Relaxed structures: Fm-3m PtIn2(111) on Fd-3m LaNi2(111)

4 cells of PtIn2(111) on 3 of LaNi2(111), with [1-10] along [1-21]; the film is strained by −1.3% and −1.3% in the plane and +1.8% along its normal. The learned potential PET-MAD placed the film on the substrate, for up to three pairs of terminations. DFT then relaxed up to 6 Å on each side of the interface, with the rest of the substrate held and the rest of the film rigid, and the same atoms of each slab alone.

The interface (32 In, 18 La, 36 Ni and 16 Pt atoms), relaxed in r2SCAN+rVV10:
102
Lattice="0 8.9122 0 -7.7181 -4.4561 0 0 0 40.32" pbc="T T F"
La -7.714 1.48 6.892
La -2.568 1.48 6.892
La -5.141 5.936 6.892
Ni -7.708 -1.478 6.97
Ni -2.563 -1.478 6.97
Ni -5.136 2.978 6.97
Ni -7.713 -3.034 8.726
Ni -6.374 -0.717 8.731
Ni -3.91 -0.718 8.728
Ni -5.14 1.422 8.726
Ni -6.483 3.738 8.728
Ni -3.802 3.739 8.731
Ni -1.337 3.738 8.728
Ni -2.567 5.878 8.726
Ni -1.229 8.195 8.731
La -7.712 1.477 10.185
La -2.566 1.477 10.185
La -5.139 5.933 10.185
Ni -5.141 -0.005 10.819
Ni -7.714 4.452 10.819
Ni -2.568 4.452 10.819
La -7.714 -1.492 11.27
La -5.141 2.964 11.27
La -2.568 7.42 11.27
Ni -6.432 -3.713 12.85
Ni -5.145 -1.485 12.85
Ni -6.432 0.743 12.85
Ni -3.859 0.743 12.85
Ni -1.286 0.743 12.85
Ni -2.573 2.971 12.85
Ni -3.859 5.199 12.85
Ni -1.286 5.199 12.85
Ni 0 7.427 12.85
La -2.942 -1.252 14.512
La -7.287 -1.235 14.52
La -5.1 2.539 14.533
Ni -2.503 1.508 14.889
Ni -5.14 5.785 14.907
Ni -0.048 5.988 14.929
La -7.691 4.411 15.34
La -2.537 4.443 15.551
Ni -1.114 2.153 16.755
Ni -3.833 6.643 16.843
Ni -1.318 6.751 16.948
Ni -6.333 -2.306 16.99
Ni -3.648 2.289 17.045
Ni -6.55 2.372 17.041
Ni -5.101 4.465 16.997
Ni -0.098 4.489 16.986
Ni -2.449 0.051 17.094
La -5.113 0.105 17.6
La -0.026 0.472 18.734
In -1.992 3.377 18.747
In -5.03 3.052 19.304
La -0.232 6.004 19.391
La -3.635 6.191 19.378
In -2.93 0.746 20.202
In -6.68 -1.445 20.381
Pt -5.458 0.815 21.154
Pt -5.569 5.073 21.219
Pt -1.523 2.991 21.334
Pt -1.7 7.523 21.372
In -0.337 0.764 22.313
In -4.1 3.033 22.268
In -4.26 -1.469 22.378
In -0.384 5.26 22.425
In -5.494 0.808 24.002
In -1.624 3 24.098
In -5.489 5.185 24.054
In -1.641 7.443 24.151
Pt -4.218 -1.444 25.091
Pt -0.329 0.778 25.08
Pt -4.193 3.006 25.08
Pt -0.316 5.244 25.138
In -6.756 -1.436 26.037
In -2.897 0.792 26.037
In -6.756 3.02 26.037
In -2.897 5.248 26.037
In -4.182 -1.436 27.858
In -0.323 0.792 27.858
In -4.182 3.02 27.858
In -0.323 5.248 27.858
Pt -6.755 -1.436 28.825
Pt -2.896 0.792 28.825
Pt -6.755 3.02 28.825
Pt -2.896 5.248 28.825
In -5.467 0.793 29.784
In -1.608 3.021 29.784
In -5.467 5.249 29.784
In -1.608 7.477 29.784
In -6.75 -1.439 31.593
In -2.891 0.789 31.593
In -6.75 3.017 31.593
In -2.891 5.245 31.593
Pt -5.464 0.788 32.572
Pt -1.605 3.016 32.572
Pt -5.464 5.244 32.572
Pt -1.605 7.472 32.572
In -4.178 -1.438 33.456
In -0.319 0.79 33.456
In -4.178 3.018 33.456
In -0.319 5.246 33.456

The strained slab of Fm-3m PtIn2(111) alone (32 In and 16 Pt atoms), relaxed in r2SCAN+rVV10:
48
Lattice="0 8.9122 0 -7.7181 -4.4561 0 0 0 26.88" pbc="T T F"
In -6.795 -3.476 6.889
In -2.936 -1.248 6.889
In -6.795 0.98 6.889
In -2.936 3.208 6.889
Pt -5.495 -1.224 7.855
Pt -1.636 1.004 7.855
Pt -5.495 3.232 7.855
Pt -1.636 5.46 7.855
In -4.205 1.01 8.804
In -0.346 3.238 8.804
In -4.205 5.466 8.804
In -0.346 7.694 8.804
In -5.524 -1.275 10.601
In -1.665 0.953 10.601
In -5.524 3.181 10.601
In -1.665 5.409 10.601
Pt -4.23 0.967 11.576
Pt -0.371 3.195 11.576
Pt -4.23 5.423 11.576
Pt -0.371 7.651 11.576
In -6.794 -3.475 12.524
In -2.935 -1.247 12.524
In -6.794 0.982 12.524
In -2.935 3.21 12.524
In -4.22 0.981 14.345
In -0.361 3.209 14.345
In -4.22 5.438 14.345
In -0.361 7.666 14.345
Pt -6.792 -3.474 15.312
Pt -2.933 -1.246 15.312
Pt -6.792 0.982 15.312
Pt -2.933 3.21 15.312
In -5.505 -1.246 16.271
In -1.646 0.982 16.271
In -5.505 3.21 16.271
In -1.646 5.438 16.271
In -6.788 -3.477 18.079
In -2.929 -1.249 18.079
In -6.788 0.979 18.079
In -2.929 3.207 18.079
Pt -5.501 -1.251 19.059
Pt -1.642 0.977 19.059
Pt -5.501 3.205 19.059
Pt -1.642 5.433 19.059
In -4.215 0.979 19.943
In -0.356 3.207 19.943
In -4.215 5.435 19.943
In -0.356 7.663 19.943

The interface (32 In, 18 La, 36 Ni and 16 Pt atoms), relaxed in r2SCAN+rVV10:
102
Lattice="0 8.9122 0 -7.7181 -4.4561 0 0 0 40.32" pbc="T T F"
La -7.705 -4.446 6.938
La -5.132 0.01 6.938
La -2.559 4.466 6.938
Ni -6.442 -2.217 8.463
Ni -7.705 -0.021 8.465
Ni -2.56 -0.021 8.465
Ni -6.405 2.237 8.463
Ni -3.87 2.239 8.463
Ni -1.26 2.237 8.463
Ni -5.133 4.435 8.465
Ni -3.833 6.693 8.463
Ni -1.297 6.695 8.463
La -5.139 -0.005 10.047
La -7.711 4.451 10.047
La -2.566 4.451 10.047
Ni -7.713 -1.488 10.556
Ni -5.14 2.968 10.556
Ni -2.568 7.424 10.556
La -7.716 1.481 11.061
La -2.571 1.481 11.061
La -5.143 5.937 11.061
Ni -6.432 -0.743 12.624
Ni -3.859 -0.743 12.624
Ni -1.286 -0.743 12.624
Ni -5.145 1.485 12.624
Ni 0 1.485 12.624
Ni -6.432 3.713 12.624
Ni -3.859 3.713 12.624
Ni -1.286 3.713 12.624
Ni -2.573 5.941 12.624
La -5.078 -2.856 14.211
La -2.527 1.353 14.214
La -0.126 5.949 14.179
Ni -5.163 -0.006 14.746
Ni -2.61 4.442 14.651
Ni -7.69 4.459 14.688
La -5.16 2.957 15.108
La -0.004 2.931 15.428
La -2.541 7.404 15.897
Ni -2.575 2.999 16.73
Ni -3.98 5.146 16.709
Ni -1.226 5.098 16.654
Ni -6.473 -3.72 16.845
Ni -6.434 0.701 16.813
Ni -3.876 0.746 16.813
Ni -1.24 0.754 16.839
Ni -7.645 3.023 16.758
Ni -5.201 -1.486 16.942
La -5.113 2.753 18.303
Ni -0.294 6.092 18.649
Ni -2.395 1.679 18.727
In -2.616 4.944 18.794
La -7.521 -1.358 18.923
Ni -5.253 5.693 18.904
In -0.134 8.76 19.154
La -3.431 -0.842 19.381
In -6.593 1.241 20.783
In -3.172 3.119 20.917
Pt -5.786 3.91 21.024
Pt -1.636 0.983 21.175
Pt -1.533 5.426 21.232
Pt -5.598 -1.258 21.27
In -4.071 5.705 22.199
In -0.37 3.155 22.319
In -0.509 7.752 22.263
In -4.039 0.645 22.392
In -5.5 3.215 23.835
In -1.63 5.438 24.019
In -5.545 -1.296 24.137
In -1.616 0.982 24.085
Pt -4.234 1.016 25.037
Pt -4.212 5.412 25.003
Pt -0.325 7.669 25.033
Pt -0.371 3.224 25.053
In -6.782 -3.457 25.978
In -2.923 -1.229 25.978
In -6.782 0.999 25.978
In -2.923 3.227 25.978
In -4.208 1 27.799
In -0.349 3.228 27.799
In -4.208 5.455 27.799
In -0.349 7.684 27.799
Pt -6.78 -3.456 28.766
Pt -2.921 -1.228 28.766
Pt -6.78 1 28.766
Pt -2.921 3.228 28.766
In -5.493 -1.228 29.725
In -1.634 1 29.725
In -5.493 3.228 29.725
In -1.634 5.456 29.725
In -6.776 -3.459 31.533
In -2.917 -1.231 31.533
In -6.776 0.997 31.533
In -2.917 3.225 31.533
Pt -5.489 -1.233 32.513
Pt -1.63 0.995 32.513
Pt -5.489 3.223 32.513
Pt -1.63 5.451 32.513
In -4.203 0.997 33.397
In -0.344 3.225 33.397
In -4.203 5.453 33.397
In -0.344 7.681 33.397
